Relaxed structures from a DFT study of these cases:
- the reaction O-H* + Hf(NMe2)4 → O-Hf(NMe2)3* + HNMe2 (Hf(NMe2)4 = tetrakis(dimethylamido)hafnium) at a full inhibitor layer of (dimethylamino)trimethylsilane (bound by SiMe3(NMe2) + H* → SiC3H9* + C2H7N; 3.0 per nm²), less one molecule per cell, on hydroxylated monoclinic ZrO2(-111), with 4.5 bridging OH per nm²
- tetrakis(dimethylamido)hafnium adsorbed on a full inhibitor layer of (dimethylamino)trimethylsilane (bound by SiMe3(NMe2) + H* → SiC3H9* + C2H7N; 3.0 per nm²), less one molecule per cell, on hydroxylated monoclinic ZrO2(-111), with 4.5 bridging OH per nm²
- the reaction O-[C3H9Si]* + Hf(NMe2)4 → O-Hf(NMe2)3* + [C3H9Si]NMe2 (Hf(NMe2)4 = tetrakis(dimethylamido)hafnium) at a full inhibitor layer of (dimethylamino)trimethylsilane (bound by SiMe3(NMe2) + H* → SiC3H9* + C2H7N; 3.0 per nm²), less one molecule per cell, on hydroxylated monoclinic ZrO2(-111), with 4.5 bridging OH per nm²
- the reaction O-H* + Hf(NMe2)4 → O-Hf(NMe2)3* + HNMe2 (Hf(NMe2)4 = tetrakis(dimethylamido)hafnium) at a full inhibitor layer of (dimethylamino)trimethylsilane (bound by SiMe3(NMe2) + H* → SiC3H9* + C2H7N; 3.0 per nm²) on hydroxylated monoclinic ZrO2(-111), with 4.5 bridging OH per nm²
- tetrakis(dimethylamido)hafnium adsorbed on a full inhibitor layer of (dimethylamino)trimethylsilane (bound by SiMe3(NMe2) + H* → SiC3H9* + C2H7N; 3.0 per nm²) on hydroxylated monoclinic ZrO2(-111), with 4.5 bridging OH per nm²
- the reaction O-[C3H9Si]* + Hf(NMe2)4 → O-Hf(NMe2)3* + [C3H9Si]NMe2 (Hf(NMe2)4 = tetrakis(dimethylamido)hafnium) at a full inhibitor layer of (dimethylamino)trimethylsilane (bound by SiMe3(NMe2) + H* → SiC3H9* + C2H7N; 3.0 per nm²) on hydroxylated monoclinic ZrO2(-111), with 4.5 bridging OH per nm²

They can include metastable forms and reference structures, such as a clean host or a free molecule. Learned potentials proposed many of the starting structures, and made any amorphous part.

A slab (C20H68HfN4O78Si4Zr36), relaxed in r2SCAN+rVV10 with the first 45 atoms held:
211
Lattice="11.9703 0 0 -4.9808 11.1149 0 0 0 32.5" pbc="T T F"
H 0.136 2.003 6.001
H 6.455 5.707 6.001
H 0.808 9.414 6
H 7.439 2.711 6.131
H 1.79 6.416 6.131
H -3.862 10.115 6.135
O -0.314 2.757 6.399
O 6.005 6.461 6.4
O 0.357 10.167 6.4
O 7.946 3.331 6.665
O 2.297 7.037 6.664
O -3.355 10.739 6.665
O 10.665 0.424 7.316
O 5.014 4.129 7.315
O -0.636 7.834 7.316
O 4.149 0.677 7.63
O 8.146 0.699 7.563
Zr 9.684 2.355 7.648
O -1.501 4.382 7.631
O 2.496 4.404 7.561
Zr 4.033 6.059 7.648
O -3.155 8.109 7.562
O 4.819 8.087 7.63
Zr -1.617 9.764 7.648
Zr 3.741 2.632 8.046
Zr -1.91 6.337 8.046
Zr 4.411 10.042 8.046
Zr 6.226 0.108 8.101
Zr 0.575 3.813 8.1
Zr 6.894 7.518 8.101
O 1.751 2.014 8.175
O 8.07 5.719 8.178
O 2.42 9.424 8.178
Zr 0.501 0.4 8.405
Zr 6.821 4.106 8.405
Zr 1.17 7.811 8.405
O 5.89 2.14 8.743
O 0.24 5.845 8.743
O 6.559 9.55 8.743
O -0.659 2.231 9.026
O 5.661 5.936 9.027
O 0.01 9.641 9.027
O 8.57 3.07 9.241
O 2.919 6.775 9.241
O -2.731 10.48 9.241
O 3.794 3.033 9.985
O -1.862 6.714 9.992
O 4.477 10.434 9.987
O 6.682 0.179 10.307
O 1.025 3.89 10.302
O 7.354 7.6 10.317
O 0.25 0.313 10.544
O 6.569 4.029 10.535
O 0.911 7.728 10.542
Zr 5.552 2.038 10.85
Zr -0.098 5.734 10.856
Zr 6.223 9.439 10.859
O 4.251 0.475 11.026
O -1.407 4.165 11.049
O 4.912 7.875 11.021
Zr -0.255 2.323 11.141
Zr 6.049 6.039 11.131
Zr 0.395 9.741 11.157
Zr 8.619 3.537 11.273
Zr 2.958 7.251 11.274
Zr -2.677 10.972 11.257
O 9.763 1.721 11.447
O 4.104 5.456 11.434
O -1.565 9.142 11.405
Zr 8.426 0.156 11.575
Zr 2.767 3.884 11.595
Zr -2.868 7.568 11.598
O 1.819 1.882 11.887
O 8.103 5.559 11.909
O 2.459 9.278 11.895
O 7.301 1.983 12.064
O 1.643 5.697 12.071
O -3.994 9.4 12.11
O 4.57 2.997 12.427
O -1.114 6.626 12.459
O 5.183 10.267 12.457
O -0.143 2.873 13.129
O 6.16 6.603 13.155
O 0.427 10.185 13.171
O -2.285 11.082 13.395
O 8.929 3.622 13.466
O 3.292 7.339 13.468
O 8.131 0.056 13.691
O 2.478 3.791 13.718
O -3.188 7.473 13.721
O 0.199 0.229 14.04
Zr 2.182 9.187 14.037
Zr 1.571 1.748 14.068
Zr 7.862 5.468 14.06
O 0.902 7.624 14.322
Zr -3.554 9.535 14.312
Zr 7.7 2.01 14.38
Zr 4.584 3.328 14.382
Zr 2.082 5.798 14.424
Zr -1.093 7.003 14.422
Zr 5.249 10.738 14.398
O 5.7 1.471 14.478
O 6.617 3.869 14.462
Zr -1.227 3.584 14.616
O 0.099 5.199 14.654
Zr 5.092 7.303 14.665
Zr -0.638 11.006 14.724
O 6.509 8.983 14.832
O 9.841 1.653 14.881
O 4.19 5.379 14.889
O -1.507 8.99 14.901
O 3.355 1.835 15.142
O -2.361 5.403 15.139
O 3.999 9.122 15.088
O 0.429 2.627 15.689
O 6.737 6.288 15.738
O 1.144 10.148 15.702
O -2.981 10.836 15.914
H 1.647 10.879 16.108
H 0.951 3.124 16.327
O 7.621 1.547 16.378
O 2.117 6.17 16.413
H -0.607 7.86 16.791
H -0.993 6.095 16.938
H 10.74 0.242 16.961
H 6.127 3.364 17.069
H 4.541 4.219 17.073
H 4.354 10.24 17.086
H 9.244 3.873 17.197
H -1.265 2.849 17.297
Si 6.368 5.87 17.3
H 4.168 7.069 17.278
C -0.494 6.952 17.4
H 4.581 0.725 17.524
C 5.552 4.194 17.492
Si -2.761 10.949 17.536
C 4.847 11.114 17.525
Si 8.668 1.478 17.632
C 9.717 3.04 17.728
H 5.496 8.178 17.718
H 2.123 8.965 17.704
H -0.386 10.07 17.707
H 8.797 6.011 17.814
Si 1.317 6.628 17.76
C 5.119 7.157 17.821
H -3.111 8.546 17.94
H 0.47 1.556 17.991
H 2.1 2.266 17.972
C -0.931 10.982 17.96
H 7.346 9.437 18.119
C 1.51 1.394 18.273
H -1.037 7.159 18.326
C -3.553 9.464 18.334
C 7.879 5.944 18.399
C 1.96 8.227 18.493
H 5.187 10.809 18.519
H 5.439 3.987 18.562
H 0.902 4.354 18.696
H 9.883 3.384 18.753
H 4.858 7.014 18.874
H 4.127 0.001 19.046
H 7.949 5.059 19.035
C 1.43 5.254 19.026
H 7.837 6.822 19.046
H 7.04 0.393 19.143
H 2.883 8.118 19.062
C 7.666 1.289 19.199
H 2.472 4.976 19.21
H 1.199 8.633 19.167
H 1.559 1.324 19.365
H 7.003 2.144 19.355
H -3.417 9.473 19.42
H 4.643 2.216 19.916
H 0.991 5.559 19.981
H 11.202 1.009 20.141
H 8.309 1.197 20.079
H -1.558 8.236 20.21
H 3.036 2.709 20.458
C 4.029 2.42 20.806
H -0.475 9.481 20.851
H 6.581 10.543 20.852
H 0.367 3.018 21.03
C 11.419 0.487 21.085
C -1.239 8.752 21.129
H 4.475 3.288 21.318
H 8.136 7.958 21.348
H 5.97 0.645 21.433
H 10.527 0.58 21.723
N 0.623 1.031 21.723
N 3.958 1.268 21.676
H -0.771 7.996 21.779
N -2.346 9.408 21.784
C 0.499 2.456 21.968
C 5.257 0.921 22.223
C -3.372 8.475 22.204
Hf 2.363 0.216 22.372
H 1.403 2.851 22.452
H -0.352 2.691 22.624
H 7.796 8.995 22.744
H 5.698 1.753 22.792
H 5.177 0.067 22.905
H -2.973 7.704 22.88
N 2.383 0.169 24.42
H -1.18 9.735 24.508
H 0.931 1.658 24.715
C -1.724 10.411 25.174
C 1.596 1.011 25.293
H -0.982 10.973 25.762
H 2.228 1.656 25.923
H -2.29 9.787 25.883
H 0.966 0.416 25.972

A slab (C20H68HfN4O78Si4Zr36), relaxed in r2SCAN+rVV10 with the first 45 atoms held:
211
Lattice="11.9703 0 0 -4.9808 11.1149 0 0 0 32.5" pbc="T T F"
H 0.136 2.003 6.001
H 6.455 5.707 6.001
H 0.808 9.414 6
H 7.439 2.711 6.131
H 1.79 6.416 6.131
H -3.862 10.115 6.135
O -0.314 2.757 6.399
O 6.005 6.461 6.4
O 0.357 10.167 6.4
O 7.946 3.331 6.665
O 2.297 7.037 6.664
O -3.355 10.739 6.665
O 10.665 0.424 7.316
O 5.014 4.129 7.315
O -0.636 7.834 7.316
O 4.149 0.677 7.63
O 8.146 0.699 7.563
Zr 9.684 2.355 7.648
O -1.501 4.382 7.631
O 2.496 4.404 7.561
Zr 4.033 6.059 7.648
O -3.155 8.109 7.562
O 4.819 8.087 7.63
Zr -1.617 9.764 7.648
Zr 3.741 2.632 8.046
Zr -1.91 6.337 8.046
Zr 4.411 10.042 8.046
Zr 6.226 0.108 8.101
Zr 0.575 3.813 8.1
Zr 6.894 7.518 8.101
O 1.751 2.014 8.175
O 8.07 5.719 8.178
O 2.42 9.424 8.178
Zr 0.501 0.4 8.405
Zr 6.821 4.106 8.405
Zr 1.17 7.811 8.405
O 5.89 2.14 8.743
O 0.24 5.845 8.743
O 6.559 9.55 8.743
O -0.659 2.231 9.026
O 5.661 5.936 9.027
O 0.01 9.641 9.027
O 8.57 3.07 9.241
O 2.919 6.775 9.241
O -2.731 10.48 9.241
O 3.793 3.033 9.985
O -1.861 6.714 9.992
O 4.478 10.437 9.985
O 6.682 0.18 10.306
O 1.025 3.891 10.303
O 7.354 7.6 10.317
O 0.249 0.314 10.544
O 6.57 4.029 10.535
O 0.91 7.727 10.541
Zr 5.553 2.039 10.85
Zr -0.098 5.734 10.857
Zr 6.223 9.439 10.858
O 4.251 0.476 11.026
O -1.408 4.165 11.049
O 4.911 7.874 11.018
Zr -0.254 2.322 11.144
Zr 6.048 6.039 11.132
Zr 0.395 9.741 11.155
Zr 8.619 3.539 11.273
Zr 2.959 7.251 11.272
Zr -2.677 10.975 11.258
O 4.104 5.456 11.438
O -1.565 9.143 11.41
O 9.765 1.722 11.453
Zr 8.426 0.156 11.573
Zr 2.766 3.881 11.597
Zr -2.868 7.568 11.596
O 1.819 1.883 11.889
O 8.102 5.561 11.909
O 2.458 9.278 11.891
O 7.303 1.986 12.064
O 1.643 5.697 12.073
O -3.994 9.4 12.107
O 4.569 2.996 12.427
O -1.115 6.626 12.46
O 5.174 10.258 12.454
O -0.137 2.884 13.129
O 6.161 6.608 13.157
O 0.427 10.187 13.167
O -2.282 11.084 13.392
O 8.931 3.63 13.465
O 3.294 7.343 13.468
O 8.13 0.057 13.689
O 2.479 3.788 13.722
O -3.187 7.479 13.72
O 0.188 0.234 14.001
Zr 2.186 9.189 14.035
Zr 1.57 1.742 14.078
Zr 7.864 5.473 14.062
O 0.899 7.629 14.315
Zr -3.561 9.541 14.304
Zr 7.703 2.013 14.377
Zr 4.586 3.329 14.382
Zr 2.082 5.797 14.416
Zr -1.094 7.012 14.423
Zr 5.248 10.742 14.392
O 5.704 1.474 14.475
O 6.62 3.872 14.465
Zr -1.226 3.591 14.612
O 0.099 5.206 14.657
Zr 5.09 7.304 14.668
Zr -0.631 11.01 14.717
O 6.506 8.991 14.833
O 9.841 1.658 14.873
O 4.194 5.379 14.888
O -1.521 9.004 14.919
O 3.362 1.833 15.145
O -2.359 5.412 15.141
O 3.997 9.125 15.096
O 0.417 2.621 15.694
O 6.743 6.293 15.742
O 1.144 10.146 15.695
O -3.043 10.878 15.892
H 1.65 10.866 16.115
H 0.933 3.11 16.343
O 7.626 1.541 16.373
O 2.127 6.18 16.398
H -0.6 7.892 16.772
H 10.769 0.32 16.937
H -0.934 6.12 16.957
H 6.173 3.362 17.069
H 4.579 4.198 17.078
H 4.432 10.262 17.103
H 9.205 3.899 17.219
H -1.292 2.891 17.292
Si 6.382 5.873 17.306
H 4.163 7.006 17.265
C -0.459 7.002 17.399
C 9.878 0.046 17.52
C 5.592 4.184 17.497
H 2.568 8.873 17.524
H -0.443 10.066 17.541
Si -2.804 10.965 17.513
H 4.542 0.731 17.591
Si 8.67 1.487 17.63
C 9.692 3.065 17.734
Si 1.364 6.715 17.737
H 5.448 8.163 17.71
H 8.807 6.056 17.832
C 5.103 7.131 17.818
H 2.053 2.285 17.916
H -3.101 8.563 17.942
C -0.972 10.943 17.919
H 7.316 9.401 17.985
H 0.446 1.558 18.144
C 1.515 1.41 18.296
H -1.004 7.212 18.324
C 2.081 8.341 18.344
C -3.605 9.47 18.284
C 7.886 5.975 18.412
H 5.265 10.889 18.513
H 5.48 3.971 18.566
H 1.286 8.992 18.717
H 9.867 3.396 18.762
H 0.975 4.492 18.784
H 4.831 6.991 18.868
H 7.967 5.093 19.05
H -0.878 10.918 19.013
H 7.044 0.371 19.117
C 1.503 5.408 19.068
H 7.825 6.854 19.057
H 2.809 8.211 19.147
C 7.664 1.269 19.191
H 2.548 5.141 19.252
H 1.712 1.356 19.372
H 6.995 2.119 19.35
H -3.561 9.5 19.377
H 3.693 2.724 19.758
H 1.076 5.755 20.013
H -0.361 8.541 20.05
H 8.299 1.167 20.076
H 6.311 10.265 20.377
H 4.811 1.566 20.494
C 4.063 2.33 20.716
H -2.009 8.352 20.657
H -0.175 0.768 20.89
H 1.49 3.186 21.005
C -0.978 8.551 20.959
H 4.568 3.161 21.236
H 1.164 10.167 21.195
C 6.626 10.866 21.243
H 7.356 8.281 21.449
N 2.996 1.778 21.515
H -0.639 7.71 21.587
N -0.874 9.814 21.651
C 2.004 2.771 21.884
N -4.163 10.312 21.862
H 5.776 10.897 21.942
C 0.489 10.091 22.06
C 7.6 8.943 22.295
Hf -2.332 11.068 22.318
H 2.454 3.611 22.435
H 1.238 2.331 22.538
H 0.548 11.043 22.601
H 0.886 9.31 22.726
H -3.465 8.538 22.767
H 6.784 8.86 23.028
H 4.261 1.746 24.159
N 2.837 0.213 24.341
C 3.763 1.155 24.932
H -3.561 9.88 24.906
C -2.851 10.579 25.357
H 4.542 0.652 25.527
H 3.249 1.86 25.605
H 1.558 0.125 26.026
H -2.165 9.995 25.99

A slab (C20H68HfN4O78Si4Zr36), relaxed in r2SCAN+rVV10 with the first 45 atoms held:
211
Lattice="11.9703 0 0 -4.9808 11.1149 0 0 0 32.5" pbc="T T F"
H 0.136 2.003 6.001
H 6.455 5.707 6.001
H 0.808 9.414 6
H 7.439 2.711 6.131
H 1.79 6.416 6.131
H -3.862 10.115 6.135
O -0.314 2.757 6.399
O 6.005 6.461 6.4
O 0.357 10.167 6.4
O 7.946 3.331 6.665
O 2.297 7.037 6.664
O -3.355 10.739 6.665
O 10.665 0.424 7.316
O 5.014 4.129 7.315
O -0.636 7.834 7.316
O 4.149 0.677 7.63
O 8.146 0.699 7.563
Zr 9.684 2.355 7.648
O -1.501 4.382 7.631
O 2.496 4.404 7.561
Zr 4.033 6.059 7.648
O -3.155 8.109 7.562
O 4.819 8.087 7.63
Zr -1.617 9.764 7.648
Zr 3.741 2.632 8.046
Zr -1.91 6.337 8.046
Zr 4.411 10.042 8.046
Zr 6.226 0.108 8.101
Zr 0.575 3.813 8.1
Zr 6.894 7.518 8.101
O 1.751 2.014 8.175
O 8.07 5.719 8.178
O 2.42 9.424 8.178
Zr 0.501 0.4 8.405
Zr 6.821 4.106 8.405
Zr 1.17 7.811 8.405
O 5.89 2.14 8.743
O 0.24 5.845 8.743
O 6.559 9.55 8.743
O -0.659 2.231 9.026
O 5.661 5.936 9.027
O 0.01 9.641 9.027
O 8.57 3.07 9.241
O 2.919 6.775 9.241
O -2.731 10.48 9.241
O 3.794 3.032 9.985
O -1.862 6.713 9.992
O 4.477 10.433 9.989
O 6.682 0.179 10.31
O 1.025 3.891 10.303
O 7.354 7.601 10.32
O 0.249 0.313 10.546
O 6.569 4.027 10.537
O 0.911 7.729 10.544
Zr 5.553 2.037 10.852
Zr -0.098 5.734 10.856
Zr 6.223 9.439 10.861
O 4.251 0.474 11.032
O 4.912 7.876 11.026
Zr -0.254 2.323 11.139
O -1.407 4.164 11.054
Zr 6.051 6.038 11.132
Zr 0.396 9.742 11.163
Zr 8.618 3.534 11.274
Zr 2.958 7.252 11.276
Zr -2.676 10.97 11.257
O 9.763 1.72 11.446
O 4.105 5.457 11.436
O -1.566 9.142 11.405
Zr 8.427 0.156 11.579
Zr 2.769 3.886 11.592
Zr -2.868 7.567 11.6
O 1.818 1.882 11.886
O 8.105 5.556 11.908
O 2.46 9.278 11.898
O 7.3 1.981 12.066
O 1.643 5.698 12.069
O -3.994 9.4 12.115
O 4.568 2.994 12.428
O -1.113 6.627 12.457
O 5.191 10.274 12.463
O -0.147 2.857 13.131
O 6.159 6.597 13.155
O 0.426 10.179 13.176
O -2.288 11.085 13.397
O 8.927 3.616 13.468
O 3.29 7.338 13.472
O 8.129 0.054 13.696
O 2.477 3.793 13.716
O -3.193 7.465 13.723
Zr 2.177 9.186 14.042
O 0.208 0.224 14.084
Zr 1.572 1.754 14.062
Zr 7.863 5.462 14.06
O 0.907 7.616 14.34
Zr -3.548 9.53 14.318
Zr 7.695 2.004 14.387
Zr 4.583 3.326 14.384
Zr 2.083 5.794 14.43
Zr -1.092 6.993 14.421
Zr 5.25 10.733 14.406
O 5.694 1.467 14.481
O 6.615 3.864 14.465
Zr -1.23 3.577 14.619
O 0.098 5.19 14.642
Zr 5.093 7.301 14.665
Zr -0.65 11.003 14.736
O 6.513 8.977 14.84
O 9.839 1.648 14.892
O 4.19 5.379 14.893
O -1.5 8.976 14.878
O 3.349 1.84 15.145
O -2.361 5.394 15.141
O 3.999 9.121 15.092
O 0.434 2.631 15.691
O 6.74 6.279 15.735
O 1.132 10.142 15.712
O -2.906 10.807 15.925
H 1.636 10.871 16.12
H 0.961 3.154 16.304
O 7.614 1.551 16.386
O 2.103 6.123 16.428
H -0.569 7.888 16.765
H -1.025 6.136 16.91
H 10.716 0.21 16.985
H 6.111 3.358 17.064
H 4.528 4.221 17.069
H 4.313 10.232 17.101
H 9.272 3.861 17.185
H -1.252 2.818 17.313
Si 6.364 5.863 17.296
H 4.163 7.059 17.274
C -0.502 6.977 17.375
C 5.539 4.19 17.488
C 4.816 11.097 17.544
H 4.604 0.729 17.555
Si 8.658 1.48 17.642
Si -2.726 10.936 17.552
C 9.729 3.028 17.731
H 5.496 8.177 17.679
H 8.791 5.988 17.81
Si 1.291 6.588 17.763
C 5.119 7.158 17.805
H 2.204 8.892 17.755
H -0.347 10.08 17.778
H -3.104 8.533 17.944
H 0.487 1.535 17.969
H 2.111 2.255 17.961
C -0.904 10.991 18.005
H 7.364 9.444 18.119
C 1.525 1.382 18.265
H -1.051 7.204 18.293
C -3.535 9.456 18.34
C 7.873 5.929 18.397
C 1.968 8.158 18.53
H 5.145 10.787 18.54
H 5.425 3.982 18.558
H 0.784 4.318 18.666
H 9.886 3.383 18.754
H 4.868 7.038 18.863
H 7.938 5.044 19.033
C 1.332 5.198 19.017
H 7.839 6.808 19.043
H 4.136 0.037 19.089
H 2.856 8.004 19.142
H 7.022 0.427 19.171
C 7.657 1.317 19.212
H 2.36 4.885 19.225
H 1.195 8.596 19.17
H 1.562 1.319 19.358
H 7.005 2.182 19.359
H -3.407 9.458 19.427
H 4.657 2.273 19.986
H 0.879 5.509 19.963
H 11.222 0.961 20.112
H 8.303 1.231 20.091
H -1.464 8.282 20.19
H 3.01 2.694 20.468
H 6.603 10.493 20.817
C 4.003 2.451 20.853
H -0.42 9.548 20.855
H 0.364 2.976 21.045
C 11.428 0.433 21.055
C -1.165 8.795 21.118
H 8.239 7.914 21.328
H 4.39 3.341 21.377
H 5.991 0.759 21.533
H 10.523 0.513 21.678
N 0.615 0.982 21.719
N 3.952 1.299 21.723
H -0.68 8.041 21.759
N -2.294 9.41 21.774
C 0.476 2.402 21.978
C -3.288 8.441 22.188
C 5.247 1.002 22.304
Hf 2.367 0.206 22.382
H 1.365 2.797 22.491
H -0.392 2.624 22.616
H 7.863 8.931 22.729
H 5.638 1.848 22.89
H -2.864 7.679 22.859
H 5.183 0.14 22.98
N 2.351 0.128 24.428
H -1.132 9.771 24.515
H 0.814 1.529 24.719
C -1.73 10.398 25.183
C 1.504 0.911 25.299
H -1.035 10.984 25.806
H -2.279 9.724 25.86
H 0.896 0.27 25.958
H 2.087 1.58 25.951

A slab (C12H44O78Si4Zr36), relaxed in r2SCAN+rVV10 with the first 45 atoms held:
174
Lattice="11.9703 0 0 -4.9808 11.1149 0 0 0 27.5" pbc="T T F"
H 0.136 2.003 6.001
H 6.455 5.707 6.001
H 0.808 9.414 6
H 7.439 2.711 6.131
H 1.79 6.416 6.131
H -3.862 10.115 6.135
O -0.314 2.757 6.399
O 6.005 6.461 6.4
O 0.357 10.167 6.4
O 7.946 3.331 6.665
O 2.297 7.037 6.664
O -3.355 10.739 6.665
O 10.665 0.424 7.316
O 5.014 4.129 7.315
O -0.636 7.834 7.316
O 4.149 0.677 7.63
O 8.146 0.699 7.563
Zr 9.684 2.355 7.648
O -1.501 4.382 7.631
O 2.496 4.404 7.561
Zr 4.033 6.059 7.648
O -3.155 8.109 7.562
O 4.819 8.087 7.63
Zr -1.617 9.764 7.647
Zr 3.741 2.632 8.046
Zr -1.91 6.337 8.046
Zr 4.411 10.042 8.046
Zr 6.226 0.108 8.101
Zr 0.575 3.813 8.1
Zr 6.894 7.518 8.101
O 1.751 2.014 8.175
O 8.07 5.719 8.178
O 2.42 9.424 8.178
Zr 0.501 0.4 8.405
Zr 6.821 4.106 8.405
Zr 1.17 7.811 8.405
O 5.89 2.14 8.743
O 0.24 5.845 8.743
O 6.559 9.55 8.743
O -0.659 2.231 9.026
O 5.661 5.936 9.027
O 0.01 9.641 9.027
O 8.57 3.07 9.241
O 2.919 6.775 9.241
O -2.731 10.48 9.241
O 3.792 3.032 9.985
O -1.861 6.714 9.992
O 4.479 10.437 9.984
O 6.681 0.18 10.306
O 1.025 3.89 10.304
O 7.354 7.599 10.316
O 0.25 0.314 10.544
O 6.57 4.029 10.536
O 0.91 7.727 10.541
Zr 5.551 2.039 10.85
Zr -0.098 5.734 10.857
Zr 6.224 9.439 10.858
O 4.251 0.475 11.029
O -1.408 4.165 11.049
O 4.912 7.874 11.018
Zr -0.254 2.322 11.145
Zr 6.049 6.039 11.131
Zr 0.395 9.74 11.153
Zr 8.619 3.539 11.273
Zr 2.959 7.251 11.272
Zr -2.678 10.973 11.259
O 4.103 5.456 11.437
O -1.564 9.143 11.409
O 9.764 1.722 11.45
Zr 8.426 0.156 11.57
Zr 2.766 3.882 11.598
Zr -2.868 7.568 11.598
O 1.819 1.882 11.89
O 8.103 5.56 11.909
O 2.459 9.277 11.889
O 7.301 1.985 12.064
O 1.643 5.697 12.074
O -3.994 9.399 12.106
O 4.568 2.996 12.428
O -1.114 6.627 12.461
O 5.177 10.261 12.451
O -0.141 2.881 13.132
O 6.161 6.606 13.154
O 0.43 10.186 13.166
O -2.283 11.082 13.399
O 8.93 3.626 13.466
O 3.293 7.342 13.468
O 8.13 0.056 13.684
O 2.476 3.789 13.724
O -3.185 7.479 13.723
O 0.19 0.233 14.005
Zr 2.189 9.187 14.034
Zr 1.568 1.744 14.075
Zr 7.862 5.47 14.06
O 0.899 7.629 14.316
Zr -3.559 9.54 14.311
Zr 7.703 2.01 14.373
Zr 4.582 3.328 14.384
Zr 2.08 5.799 14.422
Zr -1.094 7.011 14.424
Zr 5.248 10.74 14.39
O 5.702 1.473 14.47
O 6.618 3.87 14.461
Zr -1.227 3.588 14.618
O 0.096 5.205 14.659
Zr 5.09 7.306 14.664
Zr -0.623 11.007 14.713
O 6.506 8.987 14.829
O 9.841 1.654 14.876
O 4.189 5.381 14.886
O -1.515 9.003 14.923
O 3.358 1.828 15.144
O -2.361 5.409 15.138
O 4 9.128 15.092
O 0.424 2.621 15.698
O 6.737 6.286 15.737
O 1.161 10.151 15.691
O -3.062 10.854 15.917
H 1.666 10.884 16.094
H 0.943 3.119 16.338
O 7.617 1.524 16.367
O 2.114 6.179 16.408
H -0.609 7.865 16.794
H 10.723 0.248 16.965
H 6.112 3.358 17.045
H 4.527 4.217 17.041
H -1.011 6.106 16.962
H 9.215 3.877 17.158
H 4.368 10.23 17.201
H 10.677 2.855 17.277
Si 6.356 5.861 17.295
H 4.157 7.061 17.262
H 4.554 0.743 17.439
C -0.498 6.962 17.411
C 5.534 4.184 17.471
Si -2.773 10.932 17.527
C 9.834 0.023 17.572
Si 8.649 1.486 17.635
H -0.38 10.085 17.585
C 9.689 3.055 17.704
H 5.486 8.17 17.697
H 2.138 8.953 17.707
H 8.777 6.017 17.827
Si 1.314 6.625 17.759
C 5.107 7.151 17.805
H -3.12 8.516 17.819
C -0.928 10.982 17.877
H 2.067 2.239 17.996
H 0.457 1.506 18.13
H 7.377 9.407 18.204
C 1.517 1.355 18.332
H -1.03 7.185 18.341
C -3.506 9.411 18.314
C 7.857 5.925 18.405
H 5.408 3.964 18.537
C 1.963 8.218 18.497
H 5.231 10.909 18.573
H 9.856 3.418 18.721
H 0.878 4.348 18.666
H 4.842 7.015 18.858
H 7.934 5.024 19.016
C 1.424 5.234 19.004
H -0.792 11.094 18.958
H 7.802 6.784 19.075
H 2.882 8.104 19.071
H 7.053 0.382 19.161
C 7.632 1.309 19.193
H 2.463 4.936 19.171
H 1.204 8.634 19.167
H 6.926 2.135 19.306
H 1.651 1.291 19.416
H -3.273 9.33 19.379
H 1.001 5.527 19.969
H 8.264 1.278 20.084
